Relaxed point defects in AgSbS (Pnma)

Each is one defect in a periodic cell, named by the atoms that it adds and removes. Nearby atoms may have rearranged, and its site needn't be the most stable one. Unless it was free, the lattice is the bulk crystal's, which may come from another functional.

Sb in place of one Ag atom (Ag15S16Sb17, charge -1, atomic moments summing to 0.5 μB), loosely relaxed in r2SCAN+rVV10:
48
Lattice="0 8.4018 -6.1467 0 -8.4018 -6.1467 -12.3576 0 0" pbc="T T T"
Sb -5.98 1.068 -11.261
S -1.929 0.953 -11.048
S -8.243 0.983 -10.39
Sb -11.958 0.856 -10.245
Ag -3.956 -3.235 -9.461
Ag -3.875 1.001 -9.436
Ag -8.389 -1.138 -9.012
Ag -8.355 3.041 -8.978
Sb -0.1 2.973 -8.308
Sb -0.148 -1.137 -8.234
S -4.137 -1.117 -8.055
S -4.06 3.133 -8.058
Sb -0.06 -5.573 -8.02
S -4.078 -5.273 -7.964
S -10.215 -4.24 -7.562
S -10.256 -0.81 -7.339
S -10.246 3.277 -7.34
Sb -6.376 -5.266 -7.112
Sb -6.386 -1.064 -7.119
Sb -6.316 3.145 -7.138
Sb -10.064 -6.847 -6.92
Ag -2.208 -1.18 -6.439
Ag -2.123 3.086 -6.431
Ag -2.2 -5.367 -6.306
Ag -2.168 7.259 -6.309
Ag -10.284 1.238 -5.846
Ag -10.352 5.294 -5.761
Ag -10.038 -2.636 -5.624
Sb -5.967 -3.15 -5.174
Sb -6.007 1.05 -5.172
Sb -5.959 5.248 -5.191
S -2.207 0.946 -5.056
S -2.111 -3.224 -4.96
S -2.077 5.148 -4.969
S -8.239 5.244 -4.368
S -8.292 1.062 -4.303
Sb -12.203 -3.267 -4.061
S -8.159 -3.142 -4.114
Sb -12.329 0.959 -4.071
Sb -12.229 5.011 -3.865
Ag -3.977 -3.12 -3.26
Ag -3.991 1.082 -3.287
Ag -8.417 3.144 -2.89
Ag -8.339 -0.974 -2.786
Sb -0.254 -1.196 -2.147
S -4.057 -1.021 -1.855
S -10.342 -1.175 -1.249
Sb -6.314 -1.023 -0.937

Sb in place of one S atom (Ag16S15Sb17, charge -1), loosely relaxed in r2SCAN+rVV10:
48
Lattice="0 8.4018 -6.1467 0 -8.4018 -6.1467 -12.3576 0 0" pbc="T T T"
Sb -5.851 1.052 -11.318
S -2.129 1.037 -11.049
Sb -12.12 1.046 -10.33
Sb -8.413 1.041 -10.225
Ag -3.961 -3.078 -9.478
Ag -3.961 1.046 -9.321
Ag -8.379 -1.275 -8.879
Ag -8.404 3.352 -8.868
Sb -0.212 -5.243 -8.293
Sb -0.183 -0.981 -8.286
Sb -0.182 3.081 -8.293
S -4.058 -5.195 -8.109
S -4.099 -1.058 -7.974
S -4.092 3.152 -7.978
S -10.293 -5.194 -7.44
S -10.338 -1.095 -7.279
S -10.349 3.224 -7.259
Sb -6.292 -5.298 -7.116
Sb -6.36 -1.128 -7.07
Sb -6.359 3.214 -7.092
Ag -2.21 -5.343 -6.398
Ag -2.154 -1.069 -6.366
Ag -2.15 3.147 -6.369
Ag -2.207 7.419 -6.405
Ag -10.123 -7.323 -6.139
Ag -10.166 1.059 -5.961
Ag -10.199 -3.206 -5.892
Ag -10.2 5.354 -5.885
Sb -6.027 1.053 -5.194
Sb -5.982 5.308 -5.152
Sb -5.983 -3.22 -5.134
S -2.083 -3.205 -5.018
S -2.107 1.041 -4.959
S -2.09 5.286 -5.019
S -8.269 -3.07 -4.299
S -8.281 1.04 -4.286
S -8.263 5.148 -4.305
Sb -12.191 1.054 -4.084
Sb -12.207 -3.178 -4.046
Sb -12.215 5.286 -4.047
Ag -3.945 -3.219 -3.326
Ag -4.022 1.056 -3.294
Ag -8.292 -1.031 -2.816
Ag -8.29 3.106 -2.818
Sb -0.21 -1.053 -2.146
S -4.06 -1.101 -1.965
S -10.291 -1.068 -1.286
Sb -6.292 -1.003 -0.969

S in place of one Ag atom (Ag15S17Sb16, charge +1), loosely relaxed in r2SCAN+rVV10:
48
Lattice="0 8.4018 -6.1467 0 -8.4018 -6.1467 -12.3576 0 0" pbc="T T T"
Sb -5.986 1.09 -11.245
S -1.989 1.05 -11.077
Sb -12.058 0.957 -10.26
S -8.202 1.079 -10.307
Ag -3.956 -3.16 -9.434
Ag -3.913 1.061 -9.42
Ag -8.317 -1.031 -9.011
Ag -8.315 3.182 -8.997
Sb -0.155 3.068 -8.273
Sb -0.19 -5.335 -8.233
Sb -0.157 -1.067 -8.232
S -4.114 -5.244 -8.005
S -4.075 -1.048 -8.033
S -4.052 3.16 -8.015
S -10.276 -5.04 -7.427
S -10.244 -1.013 -7.356
S -10.267 3.227 -7.358
Sb -6.372 -5.247 -7.086
Sb -6.33 -1.063 -7.108
Sb -6.314 3.177 -7.108
S -10.599 -7.67 -6.533
Ag -2.213 -5.286 -6.363
Ag -2.212 -1.055 -6.351
Ag -2.163 3.154 -6.343
Ag -2.264 7.384 -6.341
Ag -10.144 1.1 -5.972
Ag -10.176 -3.07 -5.928
Ag -10.186 5.189 -5.82
Sb -6.005 1.059 -5.164
Sb -6.02 -3.148 -5.131
Sb -5.978 5.267 -5.141
S -2.142 -3.171 -4.984
S -2.084 1.046 -4.957
S -2.086 5.267 -4.982
S -8.302 -3.096 -4.253
S -8.279 1.056 -4.269
S -8.252 5.247 -4.256
Sb -12.228 -3.226 -4.101
Sb -12.168 0.994 -4.074
Sb -12.223 5.181 -3.987
Ag -3.998 -3.133 -3.272
Ag -3.996 1.072 -3.289
Ag -8.308 -1.023 -2.82
Ag -8.338 3.15 -2.85
Sb -0.354 -1.146 -2.205
S -4.152 -1.028 -1.867
S -10.397 -1.158 -1.248
Sb -6.383 -1.015 -0.889

S in place of one Ag atom (Ag15S17Sb16, charge -1), loosely relaxed in r2SCAN+rVV10:
48
Lattice="0 8.4018 -6.1467 0 -8.4018 -6.1467 -12.3576 0 0" pbc="T T T"
Sb -5.728 1.02 -11.369
S -1.966 1.019 -11.098
Sb -12.01 0.92 -10.288
S -7.915 1.112 -10.204
Ag -4.028 -3.34 -9.372
Ag -3.788 0.99 -9.305
Ag -8.414 -1.142 -9.034
Ag -8.34 3.334 -8.873
Sb -0.192 -1.08 -8.274
Sb -0.164 3.003 -8.332
Sb -0.173 -5.348 -8.208
S -4.093 3.157 -8.057
S -4.108 -1.144 -8.023
S -4.298 -5.306 -7.901
S -10.223 -4.895 -7.632
S -10.282 -0.986 -7.371
S -10.305 3.177 -7.331
Sb -6.386 -1.113 -7.155
Sb -6.318 3.116 -7.064
Sb -6.816 -5.457 -7.015
Ag -2.289 -5.328 -6.445
Ag -2.192 -1.077 -6.373
Ag -2.151 3.143 -6.432
Ag -2.248 7.326 -6.349
Ag -10.318 5.345 -5.975
Ag -10.208 -3.049 -5.893
Ag -10.247 1.085 -5.907
S -9.016 -6.357 -5.696
Sb -6.168 -3.262 -5.215
Sb -5.998 0.949 -5.158
Sb -5.958 5.27 -5.181
S -2.141 -3.218 -4.997
S -2.138 1.048 -4.977
S -2.164 5.218 -4.955
S -8.282 5.296 -4.438
S -8.288 0.941 -4.32
S -8.353 -3.01 -4.174
Sb -12.24 -3.247 -4.091
Sb -12.245 0.967 -4.042
Sb -12.267 5.139 -4.023
Ag -4.099 -3.164 -3.412
Ag -3.991 1.137 -3.249
Ag -8.405 3.141 -3.181
Ag -8.515 -0.986 -2.634
Sb -0.247 -1.157 -2.122
S -4.076 -1.081 -1.948
S -10.455 -0.889 -1.08
Sb -6.321 -1.059 -0.997

S in place of one Ag atom (Ag15S17Sb16, charge -3), loosely relaxed in r2SCAN+rVV10:
48
Lattice="0 8.4018 -6.1467 0 -8.4018 -6.1467 -12.3576 0 0" pbc="T T T"
S -9.72 -0.346 -11.542
Sb -5.588 1.036 -11.273
S -1.789 0.996 -11.12
Sb -11.539 1.12 -10.602
S -7.225 1.321 -9.539
Ag -4.051 -3.069 -9.372
Ag -8.551 -0.927 -9.34
Ag -3.443 1.235 -9.266
Ag -8.671 3.384 -9.085
Sb -0.051 -0.727 -8.461
Sb -0.296 -5.127 -8.259
Sb -0.125 3.096 -8.328
S -4.129 -5.257 -8.082
S -4.166 -0.917 -8.048
S -4.081 3.268 -7.948
S -10.237 -1.036 -7.37
S -10.482 -5.377 -7.224
Sb -6.462 -1.053 -7.193
S -10.289 3.201 -7.21
Sb -6.411 3.272 -7.171
Sb -6.329 -5.318 -7.015
Ag -2.091 -1.052 -6.535
Ag -2.034 3.231 -6.418
Ag -2.273 -5.35 -6.31
Ag -2.462 7.376 -6.323
Ag -10.422 -3.173 -5.995
Ag -10.25 1.03 -5.898
Ag -10.129 5.497 -5.874
Sb -6.075 1.101 -5.255
Sb -6.002 -3.112 -5.197
S -2.268 -3.146 -5.096
Sb -6.039 5.284 -5.124
S -2.181 1.058 -5.015
S -2.151 5.277 -4.908
S -8.339 -3.105 -4.499
S -8.306 1.126 -4.268
S -8.226 5.057 -4.102
Sb -12.219 5.35 -4.05
Sb -12.321 -3.003 -3.985
Sb -12.303 1.146 -4.043
Ag -4.015 -3.049 -3.28
Ag -4.07 0.995 -3.325
Ag -8.349 -1.008 -2.994
Ag -8.465 3.065 -2.568
S -10.502 -1.932 -2.116
Sb -0.368 -0.918 -2.095
S -4.382 -1.017 -1.808
Sb -6.692 -0.942 -0.786

S in place of one Ag atom (Ag15S17Sb16, charge -2, atomic moments summing to 0.6 μB), loosely relaxed in r2SCAN+rVV10:
48
Lattice="0 8.4018 -6.1467 0 -8.4018 -6.1467 -12.3576 0 0" pbc="T T T"
S -10.814 -0.307 -11.711
Sb -5.636 1.139 -11.341
S -1.92 1.02 -11.024
Sb -11.967 1.129 -10.163
Ag -9.107 -0.746 -9.849
S -7.418 1.107 -9.733
Ag -3.997 -3.059 -9.348
Ag -3.649 1.191 -9.222
Ag -8.489 3.323 -9.05
Sb -0.18 -5.186 -8.2
Sb -0.101 -0.956 -8.182
Sb -0.218 3.424 -8.156
S -4.098 -5.262 -8.088
S -4.177 -0.941 -7.98
S -4.079 3.286 -7.921
S -10.117 -1.095 -7.449
S -10.306 3.028 -7.334
S -10.343 -5.395 -7.206
Sb -6.519 -1.008 -7.232
Sb -6.349 -5.217 -7.12
Sb -6.38 3.285 -7.093
Ag -2.21 -5.392 -6.391
Ag -2.195 -1.151 -6.38
Ag -2.271 7.382 -6.311
Ag -2.171 3.192 -6.213
Ag -10.265 -3.202 -5.971
Ag -10.138 5.256 -5.997
Ag -10.184 0.921 -5.911
Sb -6.059 1.072 -5.258
Sb -5.963 -3.058 -5.249
Sb -5.996 5.342 -5.104
S -2.204 -3.274 -5.025
S -2.041 1 -4.966
S -2.072 5.319 -4.849
S -8.243 -3.113 -4.413
S -8.282 5.267 -4.265
S -8.269 1.209 -4.245
Sb -12.275 -2.947 -4.058
Sb -12.15 1.114 -4.009
Sb -12.139 5.34 -3.984
Ag -4.014 1.067 -3.401
Ag -4.021 -3.097 -3.315
Ag -8.176 -0.931 -2.974
Ag -8.487 3.298 -2.702
S -10.276 -1.91 -2.067
Sb -0.146 -0.945 -2.03
S -4.1 -1 -1.889
Sb -6.359 -0.957 -0.933

S in place of one Sb atom (Ag16S17Sb15, charge -1), loosely relaxed in r2SCAN+rVV10:
48
Lattice="0 8.4018 -6.1467 0 -8.4018 -6.1467 -12.3576 0 0" pbc="T T T"
Sb -6.103 1.048 -11.255
S -8.445 1.05 -10.523
S -0.461 1.041 -10.156
Sb -12.094 -2.941 -10.103
Ag -3.883 1.064 -9.587
Ag -3.952 -3.022 -9.523
Ag -8.312 -1.021 -9.077
Ag -8.319 3.105 -9.054
Sb -0.155 -5.165 -8.268
Sb -12.31 -0.671 -8.193
Sb -12.336 2.75 -8.201
S -4.196 -5.148 -8.117
S -3.97 -0.981 -8.023
S -3.96 3.102 -8.028
S -10.07 -1.096 -7.261
S -10.102 3.2 -7.268
S -10.329 -5.371 -7.228
Sb -6.268 -1.027 -7.188
Sb -6.257 3.121 -7.191
Sb -6.404 -5.263 -7.101
Ag -2.242 -5.106 -6.503
Ag -2.242 7.211 -6.486
Ag -2.026 -1.044 -6.404
Ag -2.033 3.133 -6.385
Ag -10.166 -3.214 -5.896
Ag -10.106 1.055 -5.897
Ag -10.163 5.324 -5.905
Ag -10.765 -7.341 -5.522
S -2.378 -7.348 -5.434
Sb -5.996 -3.132 -5.21
Sb -5.958 1.05 -5.179
Sb -5.978 5.235 -5.222
S -1.985 -3.131 -4.948
S -2.086 1.042 -4.911
S -1.965 5.227 -4.948
S -8.22 5.206 -4.259
S -8.235 -3.12 -4.242
S -8.203 1.044 -4.23
Sb -12.116 -3.374 -3.96
Sb -12.173 1.047 -4.038
Ag -3.967 -3.247 -3.373
Ag -3.971 1.065 -3.224
Ag -8.464 -1.043 -2.776
Ag -8.448 3.134 -2.784
Sb -0.164 -1.15 -2.126
S -4.185 -1.125 -1.964
S -10.344 -0.919 -1.078
Sb -6.401 -1.04 -0.96

S in place of one Sb atom (Ag16S17Sb15, charge -3), loosely relaxed in r2SCAN+rVV10:
48
Lattice="0 8.4018 -6.1467 0 -8.4018 -6.1467 -12.3576 0 0" pbc="T T T"
S -3.11 1.14 -11.452
Sb -5.664 1.028 -11.135
S -12.347 -0.139 -10.752
S -8.325 1.144 -10.627
Sb -12.199 -2.977 -10.012
Ag -4.04 -3.013 -9.536
Ag -8.421 -0.791 -9.098
Ag -3.548 1.174 -8.986
Ag -8.45 3.031 -9.046
Sb -0.113 -0.497 -8.369
Sb -0.224 -5.271 -8.271
Sb -0.009 2.755 -8.296
S -4.227 -5.161 -8.196
S -4.041 -1.05 -7.924
S -3.985 3.331 -7.827
S -10.361 -5.326 -7.25
S -10.235 -0.912 -7.335
Sb -6.372 -1.031 -7.159
S -10.183 3.209 -7.239
Sb -6.357 3.205 -7.182
Sb -6.348 -5.404 -7.034
Ag -2.274 -5.274 -6.527
Ag -1.829 3.303 -6.433
Ag -2.114 -1.05 -6.282
Ag -2.141 7.451 -6.297
Ag -10.242 -3.087 -6.024
Ag -10.106 1.11 -5.8
Ag -10.248 5.28 -5.79
Ag -10.441 -7.422 -5.725
Sb -6.047 -3.166 -5.228
Sb -5.982 1.098 -5.21
Sb -6.057 5.306 -5.213
S -1.987 -3.226 -5.012
S -2.033 1.105 -4.964
S -2.059 5.266 -4.891
S -8.301 -3.147 -4.308
S -8.182 1.107 -4.177
S -8.275 5.323 -4.194
Sb -12.124 -3.385 -3.99
Sb -12.169 0.977 -3.973
Ag -3.982 -3.213 -3.441
Ag -3.948 1.029 -3.305
Ag -8.312 -1.086 -2.83
Ag -8.425 3.245 -2.723
Sb -0.164 -1.229 -2.108
S -4.038 -1.126 -1.968
S -10.255 -1.104 -1.24
Sb -6.253 -0.915 -0.971

S in place of one Sb atom (Ag16S17Sb15, charge -2, atomic moments summing to 0.6 μB), loosely relaxed in r2SCAN+rVV10:
48
Lattice="0 8.4018 -6.1467 0 -8.4018 -6.1467 -12.3576 0 0" pbc="T T T"
Sb -5.688 1.067 -11.149
S -8.354 1.181 -10.65
S -0.2 0.338 -10.25
Ag -3.979 -2.972 -9.604
Ag -8.424 -0.794 -9.191
Ag -3.385 1.172 -8.989
Ag -8.414 3.07 -9.049
Sb -0.066 -1.069 -8.317
Sb -0.041 2.894 -8.34
Sb -0.201 -5.407 -8.221
S -4.26 -5.121 -8.247
S -4.012 -1.041 -7.964
S -4.05 3.345 -7.952
S -10.162 -1.03 -7.348
S -10.222 3.261 -7.285
S -10.364 -5.44 -7.182
Sb -6.356 -0.986 -7.227
Sb -6.355 3.172 -7.157
Sb -6.359 -5.373 -7.038
Ag -2.355 -5.2 -6.578
Ag -1.994 3.167 -6.471
Ag -2.048 -1.065 -6.366
Ag -1.995 7.546 -6.13
Ag -10.152 -3.187 -6.009
Ag -10.142 1.124 -5.942
Ag -10.129 5.404 -5.857
Ag -10.596 -7.503 -5.514
S -3.154 -7.2 -5.348
Sb -6.054 -3.103 -5.273
Sb -5.997 1.064 -5.196
Sb -6.037 5.306 -5.233
S -2.005 -3.205 -5.011
S -2.086 1.066 -4.962
S -1.974 5.25 -4.963
S -8.273 -3.101 -4.27
S -8.245 1.093 -4.252
S -8.244 5.271 -4.182
Sb -12.132 -3.295 -4.024
Sb -12.189 0.924 -4.045
Sb -12.118 5.112 -3.964
Ag -4.018 -3.081 -3.467
Ag -3.958 1.013 -3.22
Ag -8.309 -1.024 -2.784
Ag -8.428 3.167 -2.713
Sb -0.182 -1.183 -2.069
S -3.977 -1.123 -1.88
S -10.275 -0.993 -1.204
Sb -6.228 -0.896 -0.969

S in place of one Sb atom (Ag16S17Sb15, charge -4, atomic moments summing to 0.6 μB), relaxed in r2SCAN+rVV10:
48
Lattice="0 8.4018 -6.1467 0 -8.4018 -6.1467 -12.3576 0 0" pbc="T T T"
Sb -5.738 1.051 -11.103
S -0.21 -0.141 -10.861
S -8.446 1.092 -10.686
Sb -12.13 -2.813 -10.119
Ag -4.009 -2.974 -9.547
Ag -8.516 -0.742 -9.043
Ag -8.412 2.93 -9.029
Ag -3.44 1.125 -8.916
Sb -0.013 2.713 -8.43
Sb -0.236 -5.114 -8.313
Sb -12.243 -0.507 -8.333
S -4.271 -5.155 -8.199
S -3.997 -1.086 -7.858
S -3.963 3.321 -7.796
S -10.384 -5.373 -7.283
S -10.207 3.141 -7.274
Sb -6.369 -1.038 -7.198
Sb -6.337 3.165 -7.171
S -10.061 -1.051 -7.075
Sb -6.387 -5.385 -7.019
Ag -2.26 -5.247 -6.552
Ag -1.835 -1.059 -6.473
Ag -1.728 3.278 -6.466
Ag -2.213 7.534 -6.277
Ag -10.223 -3.255 -5.893
Ag -10.225 5.255 -5.901
Ag -10.604 -7.445 -5.742
Ag -10.114 1.11 -5.739
S -3.232 -7.164 -5.277
Sb -6.029 -3.158 -5.226
Sb -5.962 1.056 -5.215
Sb -6.075 5.283 -5.204
S -2.014 -3.184 -5.014
S -2.054 1.071 -4.981
S -2.035 5.241 -4.903
S -8.244 -3.22 -4.229
S -8.304 5.355 -4.212
S -8.144 1.137 -4.149
Sb -12.157 -3.319 -3.974
Sb -12.202 1.075 -3.964
Ag -3.967 -3.236 -3.415
Ag -3.923 1.024 -3.271
Ag -8.309 -1.081 -2.868
Ag -8.441 3.3 -2.727
Sb -0.215 -1.147 -2.126
S -4.085 -1.132 -1.929
S -10.28 -1.099 -1.3
Sb -6.304 -0.92 -0.926
